Relaxed structures: Zn0.125Cd0.875Se/Cd0.3125Mg0.6875Se on GaSb(110)

Each layer is strained to the substrate's lattice, and an alloy is one quasirandom cell.

A superlattice of the two layers (Cd38Mg22Se64Zn4), relaxed in r2SCAN:
128
Lattice="8.6394 0 0 0 12.218 0 0 0 33.6102" pbc="T T T"
Se 6.476 4.572 0.964
Cd 4.329 6.133 1.023
Cd 8.629 6.125 0.996
Se 6.6 10.738 0.983
Se 2.042 10.756 0.968
Cd 4.325 12.164 0.99
Se 2.161 4.602 1.073
Zn -0.001 12.182 1.05
Se 0.001 1.415 3.053
Se 4.319 1.509 3.122
Cd 6.506 3.001 3.098
Cd 2.14 9.186 3.112
Cd 2.134 3.003 3.191
Se 0 7.621 3.178
Se 4.319 7.659 3.185
Cd 6.499 9.197 3.153
Cd 0.02 0.035 5.327
Cd 4.299 0.031 5.312
Se 6.482 4.532 5.261
Cd 0.023 6.038 5.308
Cd 4.29 6.048 5.314
Se 2.16 10.701 5.278
Se 6.479 10.745 5.308
Se 2.15 4.44 5.434
Se 4.212 1.63 7.425
Cd 6.511 2.992 7.423
Se 8.638 7.633 7.42
Se 4.321 7.669 7.426
Cd 2.142 9.182 7.437
Cd 6.499 9.192 7.45
Se 0.122 1.539 7.529
Zn 2.151 3.006 7.46
Se 2.164 4.479 9.449
Zn 0.03 0.031 9.509
Cd 4.31 0.003 9.522
Se 6.479 4.577 9.539
Cd 0.029 6.058 9.541
Cd 4.294 6.07 9.533
Se 2.048 10.803 9.537
Se 6.606 10.84 9.535
Se 0.007 1.425 11.544
Cd 6.509 2.991 11.649
Cd 2.143 9.19 11.646
Se 4.324 1.508 11.694
Cd 2.143 3.001 11.659
Se 0.009 7.621 11.685
Se 4.32 7.666 11.656
Cd 6.506 9.206 11.651
Cd 0.02 0.02 13.797
Se 6.482 4.567 13.776
Cd 0.025 6.064 13.833
Cd 4.297 6.075 13.792
Se 2.16 10.678 13.834
Se 6.481 10.715 13.847
Cd 4.301 0.015 13.872
Se 2.161 4.476 13.88
Se 0.114 1.66 15.894
Zn 2.16 3.08 15.924
Se 4.205 1.664 15.955
Cd 6.481 3.073 15.96
Se 4.322 7.57 15.982
Se 8.634 7.572 16.008
Cd 2.158 9.107 15.959
Cd 6.479 9.125 15.962
Se 2.158 4.544 17.949
Cd 0.006 0.054 18.019
Mg 4.3 6.026 18.029
Cd 4.309 0.052 18.066
Se 6.476 4.628 18.114
Mg 0.015 6.026 18.051
Se 2.157 10.717 18.061
Se 6.479 10.722 18.088
Se 8.635 1.665 20.133
Mg 2.169 3.072 20.077
Se 4.377 7.585 20.088
Se 8.581 7.598 20.103
Cd 2.164 9.079 20.149
Mg 6.474 9.116 20.105
Se 4.318 1.628 20.21
Mg 6.467 3.078 20.163
Se 2.159 4.686 22.097
Se 6.477 4.635 22.22
Mg 4.333 6.099 22.19
Mg 8.623 6.097 22.192
Se 6.417 10.646 22.18
Mg 4.33 12.196 22.188
Cd 8.617 12.175 22.181
Se 2.209 10.707 22.256
Se 4.376 1.569 24.209
Cd 2.17 3.079 24.231
Mg 6.473 9.104 24.249
Se 8.583 1.608 24.27
Mg 6.468 3.087 24.273
Se 4.317 7.64 24.261
Se 8.636 7.648 24.255
Mg 2.159 9.096 24.261
Se 6.475 4.618 26.341
Mg 4.331 6.089 26.327
Mg 8.625 6.089 26.318
Se 6.481 10.614 26.336
Se 2.159 10.664 26.297
Cd 4.335 12.205 26.344
Se 2.161 4.666 26.377
Cd 8.627 12.204 26.375
Se 4.319 1.624 28.446
Se 8.636 1.66 28.449
Mg 2.169 3.083 28.418
Mg 6.468 3.089 28.422
Se 4.384 7.581 28.419
Se 8.579 7.597 28.403
Cd 2.167 9.076 28.427
Mg 6.477 9.107 28.415
Se 6.417 10.678 30.448
Mg 4.329 12.21 30.439
Se 6.484 4.609 30.51
Se 2.16 4.662 30.461
Mg 4.336 6.089 30.52
Mg 8.626 6.081 30.482
Se 2.21 10.73 30.51
Cd 8.617 12.192 30.518
Se 4.376 1.544 32.477
Mg 6.49 3.019 32.545
Se 4.318 7.748 32.513
Se 8.636 7.719 32.471
Mg 2.14 9.167 32.546
Mg 6.493 9.173 32.539
Cd 2.146 3.003 32.56
Se 8.585 1.492 32.705
